Relaxed structures: Au(001) on Nb2O5(100) (B-type pentoxide structure)

The metal film is strained to fit the substrate, and the learned potential PET-MAD placed it. DFT then relaxed the substrate's upper half and the film's two nearest planes, with the rest of the film rigid.

The substrate's slab alone (24 Nb and 60 O atoms), relaxed in r2SCAN+rVV10:
84
Lattice="0 5.5486 0 -14.6044 0 0 0 0 31.1303" pbc="T T F"
O -14.441 0.683 5.501
O -9.573 0.683 5.501
O -4.705 0.683 5.501
O -9.897 3.456 5.5
O -5.029 3.456 5.5
O -0.161 3.456 5.5
O -12.056 0.423 6.31
O -7.188 0.423 6.31
O -2.32 0.423 6.31
Nb -10.818 1.837 6.291
Nb -5.95 1.837 6.291
Nb -1.082 1.837 6.291
O -12.282 3.198 6.31
O -7.414 3.198 6.31
O -2.546 3.198 6.31
Nb -13.524 4.612 6.29
Nb -8.656 4.612 6.29
Nb -3.788 4.612 6.29
O -10.239 1.952 8.089
O -5.371 1.952 8.089
O -0.503 1.952 8.089
O -14.101 4.726 8.088
O -9.233 4.726 8.088
O -4.365 4.726 8.088
O -12.447 1.088 9.42
O -7.579 1.088 9.42
O -2.711 1.088 9.42
O -11.893 3.862 9.42
O -7.025 3.862 9.42
O -2.157 3.862 9.42
Nb -10.918 2.398 9.815
Nb -6.05 2.398 9.815
Nb -1.182 2.398 9.815
Nb -13.422 5.172 9.814
Nb -8.554 5.172 9.814
Nb -3.686 5.172 9.814
O -10.087 0.518 10.628
O -5.218 0.518 10.628
O -0.35 0.518 10.628
O -14.254 3.292 10.628
O -9.386 3.292 10.628
O -4.518 3.292 10.628
O -11.82 2.234 11.718
O -6.952 2.234 11.718
O -2.084 2.234 11.718
O -12.521 5.008 11.718
O -7.653 5.008 11.718
O -2.784 5.008 11.718
Nb -10.988 0.353 12.532
Nb -6.12 0.353 12.532
Nb -1.251 0.353 12.532
Nb -13.352 3.127 12.534
Nb -8.484 3.127 12.534
Nb -3.616 3.127 12.534
O -14.327 1.663 12.927
O -9.458 1.663 12.927
O -4.59 1.663 12.927
O -10.014 4.437 12.926
O -5.146 4.437 12.926
O -0.278 4.437 12.926
O -11.669 0.798 14.257
O -6.801 0.798 14.257
O -1.933 0.798 14.257
O -12.674 3.573 14.26
O -7.805 3.573 14.26
O -2.937 3.573 14.26
O -9.859 2.329 16.036
O -4.991 2.329 16.036
O -0.123 2.329 16.036
O -14.501 5.1 16.039
O -9.633 5.1 16.039
O -4.764 5.1 16.039
Nb -11.088 0.912 16.055
Nb -6.22 0.912 16.055
Nb -1.352 0.912 16.055
Nb -13.251 3.685 16.059
Nb -8.383 3.685 16.059
Nb -3.515 3.685 16.059
O -12.342 2.067 16.845
O -7.473 2.067 16.845
O -2.605 2.067 16.845
O -12.018 4.843 16.85
O -7.15 4.843 16.85
O -2.282 4.843 16.85

The strained film alone (40 Au atoms), relaxed in r2SCAN+rVV10:
40
Lattice="0 5.5486 0 -14.6044 0 0 0 0 31.1303" pbc="T T F"
Au -12.795 2.656 18.961
Au -9.874 2.656 18.961
Au -6.953 2.656 18.961
Au -4.032 2.656 18.961
Au -1.111 2.656 18.961
Au -12.795 5.43 18.961
Au -9.874 5.43 18.961
Au -6.953 5.43 18.961
Au -4.032 5.43 18.961
Au -1.111 5.43 18.961
Au -14.253 1.27 21.057
Au -11.332 1.27 21.057
Au -8.411 1.27 21.057
Au -5.49 1.27 21.057
Au -2.569 1.27 21.057
Au -14.253 4.044 21.057
Au -11.332 4.044 21.057
Au -8.411 4.044 21.057
Au -5.49 4.044 21.057
Au -2.569 4.044 21.057
Au -12.788 2.661 23.163
Au -9.867 2.661 23.163
Au -6.947 2.661 23.163
Au -4.026 2.661 23.163
Au -1.105 2.661 23.163
Au -12.788 5.436 23.163
Au -9.867 5.436 23.163
Au -6.947 5.436 23.163
Au -4.026 5.436 23.163
Au -1.105 5.436 23.163
Au -14.249 1.274 25.213
Au -11.328 1.274 25.213
Au -8.407 1.274 25.213
Au -5.486 1.274 25.213
Au -2.565 1.274 25.213
Au -14.249 4.049 25.213
Au -11.328 4.049 25.213
Au -8.407 4.049 25.213
Au -5.486 4.049 25.213
Au -2.565 4.049 25.213
